Relaxed surfaces of LiAg7 (P4/mmm)

Miller indices refer to the conventional cell with roughly a = 4.1 Å, c = 8.1 Å. A slab's termination, or an adsorbate's site, needn't be the most stable one. Unless it was free, the lattice is the bulk crystal's, which may come from another functional.

A (112) slab with CO2H added as an adsorbate (28 Ag, 1 C, 1 H, 4 Li and 2 O atoms), relaxed in r2SCAN with the first 16 atoms held:
36
Lattice="5.7832 0 0 0 9.9523 0 0 0 21.498" pbc="T T F"
Li 2.892 8.255 5.849
Ag 1.44 0.807 6
Ag 4.343 0.807 6
Ag 0 3.298 5.998
Ag 2.892 3.296 6.019
Ag 1.423 5.779 6.021
Ag 4.36 5.779 6.021
Ag 0 8.239 6.006
Li 0 6.587 8.3
Ag 2.892 6.59 8.305
Ag 1.456 9.053 8.285
Ag 4.328 9.053 8.285
Ag 0 1.624 8.358
Ag 2.892 1.623 8.352
Ag 1.448 4.131 8.392
Ag 4.335 4.131 8.392
Ag 1.446 7.382 10.604
Ag 4.341 7.385 10.601
Ag 2.892 9.906 10.647
Ag 5.783 9.9 10.636
Ag 1.441 2.474 10.738
Ag 0.005 4.912 10.682
Li 2.895 4.902 10.664
Ag 4.335 2.489 10.761
Ag 1.462 5.717 12.938
Ag 4.329 5.703 12.933
Ag 1.437 0.702 12.986
Ag 4.349 0.71 12.99
Ag 2.891 3.225 13.036
Ag 0.001 8.189 12.987
Ag 2.896 8.184 13
Li 5.477 3.208 14.993
C 2.508 3.222 15.161
O 1.452 3.235 15.789
O 3.667 3.232 15.946
H 3.401 3.25 16.884

A (112) slab with CO2H added as an adsorbate (28 Ag, 1 C, 1 H, 4 Li and 2 O atoms), relaxed in r2SCAN with the first 16 atoms held:
36
Lattice="5.7832 0 0 0 9.9523 0 0 0 21.498" pbc="T T F"
Li 2.892 8.255 5.849
Ag 1.44 0.807 6
Ag 4.343 0.807 6
Ag 0 3.298 5.998
Ag 2.892 3.296 6.019
Ag 1.423 5.779 6.021
Ag 4.36 5.779 6.021
Ag 0 8.239 6.006
Li 0 6.587 8.3
Ag 2.892 6.59 8.305
Ag 1.456 9.053 8.285
Ag 4.328 9.053 8.285
Ag 0 1.624 8.358
Ag 2.892 1.623 8.352
Ag 1.448 4.131 8.392
Ag 4.335 4.131 8.392
Ag 1.445 7.384 10.596
Ag 4.342 7.374 10.604
Ag 0.008 9.899 10.637
Ag 2.897 9.896 10.635
Ag 4.352 2.458 10.724
Li 2.893 4.898 10.67
Ag 5.778 4.903 10.697
Ag 1.465 2.495 10.795
Ag 1.481 5.715 12.919
Ag 4.315 5.743 12.947
Ag 1.456 0.689 12.983
Ag 4.341 0.682 12.977
Ag 0.008 8.186 12.973
Ag 2.892 8.185 13.001
Ag 2.927 3.22 13.082
Li 0.058 3.225 13.355
C 3.966 3.305 15.011
O 5.197 3.312 15.107
H 2.343 3.337 15.981
O 3.291 3.344 16.169

A (112) slab with CO2H added as an adsorbate (28 Ag, 1 C, 1 H, 4 Li and 2 O atoms), relaxed in r2SCAN with the first 16 atoms held:
36
Lattice="5.7832 0 0 0 9.9523 0 0 0 21.498" pbc="T T F"
Li 2.892 8.255 5.849
Ag 1.44 0.807 6
Ag 4.343 0.807 6
Ag 0 3.298 5.998
Ag 2.892 3.296 6.019
Ag 1.423 5.779 6.021
Ag 4.36 5.779 6.021
Ag 0 8.239 6.006
Li 0 6.587 8.3
Ag 2.892 6.59 8.305
Ag 1.456 9.053 8.285
Ag 4.328 9.053 8.285
Ag 0 1.624 8.358
Ag 2.892 1.623 8.352
Ag 1.448 4.131 8.392
Ag 4.335 4.131 8.392
Ag 1.443 7.387 10.599
Ag 4.341 7.387 10.599
Ag 0 9.897 10.629
Ag 2.892 9.905 10.641
Ag 1.435 2.474 10.741
Ag 4.348 2.474 10.741
Ag 0 4.917 10.682
Li 2.892 4.909 10.677
Ag 1.46 5.74 12.934
Ag 4.323 5.74 12.934
Ag 1.439 0.717 12.97
Ag 4.344 0.717 12.97
Ag 2.892 3.278 12.987
Ag 0 8.205 12.984
Ag 2.892 8.204 13.003
Li 0 3.099 14.904
O 1.779 3.09 15.378
O 4.004 3.09 15.378
C 2.892 3.047 15.954
H 2.892 2.964 17.054

A (112) slab (28 Ag and 4 Li atoms), relaxed in r2SCAN with the first 16 atoms held:
32
Lattice="5.7832 0 0 0 9.9523 0 0 0 21.498" pbc="T T F"
Li 2.892 8.255 5.849
Ag 1.44 0.807 6
Ag 4.343 0.807 6
Ag 0 3.298 5.998
Ag 2.892 3.296 6.019
Ag 1.423 5.779 6.021
Ag 4.36 5.779 6.021
Ag 0 8.239 6.006
Li 0 6.587 8.3
Ag 2.892 6.59 8.305
Ag 1.456 9.053 8.285
Ag 4.328 9.053 8.285
Ag 0 1.624 8.358
Ag 2.892 1.623 8.352
Ag 1.448 4.131 8.392
Ag 4.335 4.131 8.392
Ag 1.443 7.374 10.609
Ag 4.34 7.374 10.609
Ag 0 9.882 10.639
Ag 2.892 9.886 10.638
Ag 1.438 2.452 10.712
Ag 4.345 2.452 10.712
Ag 0 4.915 10.693
Li 2.892 4.912 10.701
Ag 1.448 0.75 12.988
Ag 4.335 0.75 12.988
Ag 2.892 3.274 12.995
Ag 1.466 5.732 12.976
Ag 4.317 5.732 12.976
Ag 0 8.213 12.975
Ag 2.892 8.215 12.99
Li 0 3.258 13.144
